Relaxed structures from a DFT study of Ti(CH3)2Cp adsorbed on N/Ti-terminated TiN(100)

They can include metastable forms and reference structures, such as a clean host or a free molecule. Learned potentials proposed many of the starting structures, and made any amorphous part.

A slab (C7H11N48Ti49), relaxed in rev-vdW-DF2 with the first 48 atoms held:
115
Lattice="10.7848 0 0 -4.148 9.9552 0 0 0 25" pbc="T T F"
N 0.01 0 6
Ti 2.084 0.415 6
N 4.158 0.83 6
Ti 6.232 1.244 6
N 8.306 1.659 6
Ti -0.405 2.074 6
N 1.669 2.489 6
Ti 3.743 2.904 6
N 5.817 3.318 6
Ti 7.891 3.733 6
N -0.82 4.148 6
Ti 1.254 4.563 6
N 3.328 4.978 6
Ti 5.402 5.392 6
N 7.476 5.807 6
Ti -1.234 6.222 6
N 0.84 6.637 6
Ti 2.914 7.052 6
N 4.988 7.466 6
Ti 7.062 7.881 6
N -1.649 8.296 6
Ti 0.425 8.711 6
N 2.499 9.126 6
Ti 4.573 9.54 6
Ti 0.01 0 8.115
N 2.084 0.415 8.115
Ti 4.158 0.83 8.115
N 6.232 1.244 8.115
Ti 8.306 1.659 8.115
N -0.405 2.074 8.115
Ti 1.669 2.489 8.115
N 3.743 2.904 8.115
Ti 5.817 3.318 8.115
N 7.891 3.733 8.115
Ti -0.82 4.148 8.115
N 1.254 4.563 8.115
Ti 3.328 4.978 8.115
N 5.402 5.392 8.115
Ti 7.476 5.807 8.115
N -1.234 6.222 8.115
Ti 0.84 6.637 8.115
N 2.914 7.052 8.115
Ti 4.988 7.466 8.115
N 7.062 7.881 8.115
Ti -1.649 8.296 8.115
N 0.425 8.711 8.115
Ti 2.499 9.126 8.115
N 4.573 9.54 8.115
Ti 2.059 0.403 10.219
N 4.158 0.829 10.241
Ti 6.265 1.242 10.23
Ti -0.427 2.04 10.233
N 1.665 2.487 10.236
Ti 3.752 2.904 10.209
N 5.82 3.314 10.237
Ti 7.89 3.705 10.22
N -0.819 4.143 10.236
Ti 1.256 4.565 10.208
N 3.328 4.975 10.229
Ti 5.401 5.391 10.213
N 7.476 5.807 10.241
Ti -1.237 6.23 10.209
N 0.838 6.635 10.229
Ti 2.918 7.058 10.217
Ti 7.048 7.91 10.23
N -1.653 8.296 10.237
Ti 0.425 8.708 10.213
N 8.308 1.652 10.264
N 4.989 7.474 10.26
N 2.506 9.13 10.261
N -4.145 9.954 10.263
Ti 4.586 9.559 10.364
Ti 4.154 0.842 12.223
Ti 1.676 2.508 12.218
Ti 5.801 3.321 12.224
Ti -0.805 4.161 12.218
Ti 3.312 4.963 12.214
Ti 7.49 5.807 12.223
Ti 0.833 6.617 12.215
Ti -1.64 8.281 12.224
N 2.12 0.419 12.333
N 7.882 3.767 12.334
N 2.897 7.026 12.337
Ti 4.994 7.402 12.279
Ti 2.438 9.107 12.277
Ti 0.045 0.013 12.381
N 6.206 1.253 12.37
Ti 8.305 1.693 12.383
N -0.385 2.103 12.375
N 3.739 2.9 12.38
N 1.254 4.563 12.379
N 5.399 5.385 12.389
N -1.235 6.216 12.38
N 7.081 7.86 12.369
N 0.421 8.704 12.39
N 4.562 9.522 12.442
H 0.947 0.486 14.25
H 8.35 2.696 14.251
Ti 4.644 9.629 14.444
H 4.226 6.534 14.6
H 1.956 8.053 14.633
C 8.179 1.747 14.809
C -3.993 9.889 14.805
H 7.152 1.822 15.196
C 4.068 7.45 15.167
C 2.873 8.248 15.187
H -3.503 8.979 15.183
H -0.034 0.596 15.671
H 8.87 1.85 15.668
C 4.937 7.957 16.166
C 3.032 9.229 16.199
H 5.927 7.573 16.396
H 6.452 0.037 16.459
C 4.303 9.054 16.798
H 4.732 9.676 17.581

A slab (C7H11N48Ti49), relaxed in rev-vdW-DF2 with the first 48 atoms held:
115
Lattice="10.7848 0 0 -4.148 9.9552 0 0 0 25" pbc="T T F"
N 0.01 0 6
Ti 2.084 0.415 6
N 4.158 0.83 6
Ti 6.232 1.244 6
N 8.306 1.659 6
Ti -0.405 2.074 6
N 1.669 2.489 6
Ti 3.743 2.904 6
N 5.817 3.318 6
Ti 7.891 3.733 6
N -0.82 4.148 6
Ti 1.254 4.563 6
N 3.328 4.978 6
Ti 5.402 5.392 6
N 7.476 5.807 6
Ti -1.234 6.222 6
N 0.84 6.637 6
Ti 2.914 7.052 6
N 4.988 7.466 6
Ti 7.062 7.881 6
N -1.649 8.296 6
Ti 0.425 8.711 6
N 2.499 9.126 6
Ti 4.573 9.54 6
Ti 0.01 0 8.115
N 2.084 0.415 8.115
Ti 4.158 0.83 8.115
N 6.232 1.244 8.115
Ti 8.306 1.659 8.115
N -0.405 2.074 8.115
Ti 1.669 2.489 8.115
N 3.743 2.904 8.115
Ti 5.817 3.318 8.115
N 7.891 3.733 8.115
Ti -0.82 4.148 8.115
N 1.254 4.563 8.115
Ti 3.328 4.978 8.115
N 5.402 5.392 8.115
Ti 7.476 5.807 8.115
N -1.234 6.222 8.115
Ti 0.84 6.637 8.115
N 2.914 7.052 8.115
Ti 4.988 7.466 8.115
N 7.062 7.881 8.115
Ti -1.649 8.296 8.115
N 0.425 8.711 8.115
Ti 2.499 9.126 8.115
N 4.573 9.54 8.115
Ti 2.066 0.4 10.229
N 4.155 0.829 10.239
Ti 6.236 1.242 10.209
N 8.307 1.653 10.238
Ti -0.403 2.049 10.218
N 1.671 2.486 10.236
Ti 3.747 2.901 10.21
N 5.817 3.321 10.239
Ti 7.89 3.739 10.214
N -0.819 4.144 10.232
Ti 1.253 4.564 10.205
N 3.331 4.977 10.236
Ti 5.409 5.415 10.229
Ti -1.253 6.235 10.214
N 0.844 6.638 10.232
Ti 2.938 7.06 10.218
Ti 0.419 8.71 10.214
N 2.505 9.127 10.238
Ti 4.603 9.52 10.239
N 7.472 5.815 10.259
N 4.994 7.468 10.264
N -1.658 8.297 10.259
N -4.137 9.948 10.264
Ti 7.048 7.891 10.365
Ti 4.163 0.845 12.227
Ti 8.288 1.667 12.221
Ti 1.683 2.496 12.222
Ti 5.805 3.308 12.227
Ti -0.801 4.146 12.21
Ti 3.327 4.962 12.222
Ti 0.848 6.62 12.21
Ti 2.485 9.139 12.221
N -0.405 2.107 12.332
Ti 7.487 5.745 12.279
N -1.209 6.205 12.335
N 2.883 7.039 12.333
Ti -1.587 8.31 12.279
Ti 0.001 0.034 12.382
N 2.105 0.435 12.369
N 6.229 1.247 12.38
N 3.745 2.902 12.381
N 7.896 3.728 12.39
N 1.258 4.56 12.377
N 5.391 5.365 12.369
Ti 4.953 7.461 12.382
N 7.077 7.871 12.441
N 0.432 8.709 12.39
N 4.545 9.559 12.375
H 10.327 0.937 14.255
H 3.946 7.526 14.255
Ti 6.972 7.943 14.443
H 8.555 5.253 14.615
H -0.72 7.529 14.613
C 0.087 0.137 14.807
C 4.894 7.34 14.809
H 1.001 0.617 15.187
C -2.433 6.165 15.175
H 4.807 6.313 15.194
C -1.639 7.363 15.173
H 4.804 8.029 15.671
H 6.06 9.907 15.673
C 7.364 6.31 16.183
C -2.155 8.219 16.18
H 6.601 5.577 16.429
H -1.776 9.207 16.424
C 7.532 7.574 16.797
H 6.904 7.992 17.581
